Relaxed surfaces of Gd2Ni2Al (Immm)

Miller indices refer to the conventional cell with roughly a = 4.2 Å, b = 5.5 Å, c = 8.5 Å. A slab's termination, or an adsorbate's site, needn't be the most stable one. Unless it was free, the lattice is the bulk crystal's, which may come from another functional.

A (001) slab (4 Al, 8 Gd and 8 Ni atoms), relaxed in RPBE:
20
Lattice="5.479 0 0 0 8.4793 0 0 0 23.1543" pbc="T T F"
Gd 0 4.235 7.875
Gd 0 8.474 7.875
Ni 1.323 2.115 9.342
Ni 4.156 2.115 9.342
Ni 1.323 6.355 9.342
Ni 4.156 6.355 9.342
Al 2.739 4.235 9.444
Al 2.739 8.475 9.444
Gd 0 4.236 11.204
Gd 0 8.476 11.204
Gd 2.739 2.116 11.951
Gd 2.739 6.356 11.951
Al 0 2.117 13.711
Al 0 6.357 13.711
Ni 1.417 4.238 13.813
Ni 4.062 4.238 13.813
Ni 1.417 8.477 13.813
Ni 4.062 8.477 13.813
Gd 2.739 2.118 15.279
Gd 2.739 6.358 15.279

A (001) slab with H added as an adsorbate (4 Al, 8 Gd, 1 H and 8 Ni atoms, net moment 14.2 μB), relaxed in RPBE with the first 12 atoms held:
21
Lattice="5.479 0 0 0 8.4793 0 0 0 23.1543" pbc="T T F"
Gd 0 4.235 6.625
Gd 0 8.474 6.625
Ni 1.323 2.115 8.092
Ni 4.156 2.115 8.092
Ni 1.323 6.355 8.092
Ni 4.156 6.355 8.092
Al 2.739 4.235 8.194
Al 2.739 8.475 8.194
Gd 0 4.236 9.954
Gd 0 8.476 9.954
Gd 2.739 2.116 10.701
Gd 2.739 6.356 10.701
Al 5.469 2.11 12.451
Ni 1.379 4.236 12.479
Al 5.469 6.363 12.451
Ni 1.398 8.477 12.535
Ni 4.05 8.477 12.563
Ni 4.056 4.237 12.715
Gd 2.735 2.138 14.054
Gd 2.737 6.334 14.054
H 3.737 4.236 14.368

A (001) slab with H added as an adsorbate (4 Al, 8 Gd, 1 H and 8 Ni atoms), relaxed in RPBE with the first 12 atoms held:
21
Lattice="5.479 0 0 0 8.4793 0 0 0 23.1543" pbc="T T F"
Gd 0 4.235 6.625
Gd 0 8.474 6.625
Ni 1.323 2.115 8.092
Ni 4.156 2.115 8.092
Ni 1.323 6.355 8.092
Ni 4.156 6.355 8.092
Al 2.739 4.235 8.194
Al 2.739 8.475 8.194
Gd 0 4.236 9.954
Gd 0 8.476 9.954
Gd 2.739 2.116 10.701
Gd 2.739 6.356 10.701
Al 0 2.073 12.491
Ni 1.354 4.236 12.458
Ni 4.125 4.236 12.458
Al 0 6.399 12.489
Ni 1.443 8.476 12.528
Ni 4.036 8.476 12.528
Gd 2.739 2.368 14.11
Gd 2.739 6.106 14.109
H 2.739 4.237 15.425

A (001) slab with CH3 added as an adsorbate (4 Al, 1 C, 8 Gd, 3 H and 8 Ni atoms, net moment 14.2 μB), relaxed in RPBE with the first 12 atoms held:
24
Lattice="5.479 0 0 0 8.4793 0 0 0 23.1543" pbc="T T F"
Gd 0 4.235 6.625
Gd 0 8.474 6.625
Ni 1.323 2.115 8.092
Ni 4.156 2.115 8.092
Ni 1.323 6.355 8.092
Ni 4.156 6.355 8.092
Al 2.739 4.235 8.194
Al 2.739 8.475 8.194
Gd 0 4.236 9.954
Gd 0 8.476 9.954
Gd 2.739 2.116 10.701
Gd 2.739 6.356 10.701
Al 0.002 2.116 12.446
Ni 1.406 4.274 12.507
Ni 4.075 4.273 12.508
Al 0.001 6.355 12.467
Ni 1.404 8.436 12.507
Ni 4.076 8.436 12.507
Gd 2.741 6.354 14.031
Gd 2.74 2.119 14.132
C 2.777 2.122 16.548
H 3.807 2.194 16.947
H 2.331 1.203 16.978
H 2.205 2.966 16.98

A (001) slab with CH3 added as an adsorbate (4 Al, 1 C, 8 Gd, 3 H and 8 Ni atoms), relaxed in RPBE with the first 12 atoms held:
24
Lattice="5.479 0 0 0 8.4793 0 0 0 23.1543" pbc="T T F"
Gd 0 4.235 6.625
Gd 0 8.474 6.625
Ni 1.323 2.115 8.092
Ni 4.156 2.115 8.092
Ni 1.323 6.355 8.092
Ni 4.156 6.355 8.092
Al 2.739 4.235 8.194
Al 2.739 8.475 8.194
Gd 0 4.236 9.954
Gd 0 8.476 9.954
Gd 2.739 2.116 10.701
Gd 2.739 6.356 10.701
Al 0 2.077 12.491
Ni 1.354 4.24 12.454
Ni 4.125 4.24 12.454
Al 0 6.4 12.491
Ni 1.445 8.476 12.519
Ni 4.035 8.476 12.519
Gd 2.74 2.409 14.114
Gd 2.74 6.089 14.118
C 2.74 4.292 16.031
H 1.847 4.846 16.398
H 3.633 4.845 16.399
H 2.74 3.383 16.673
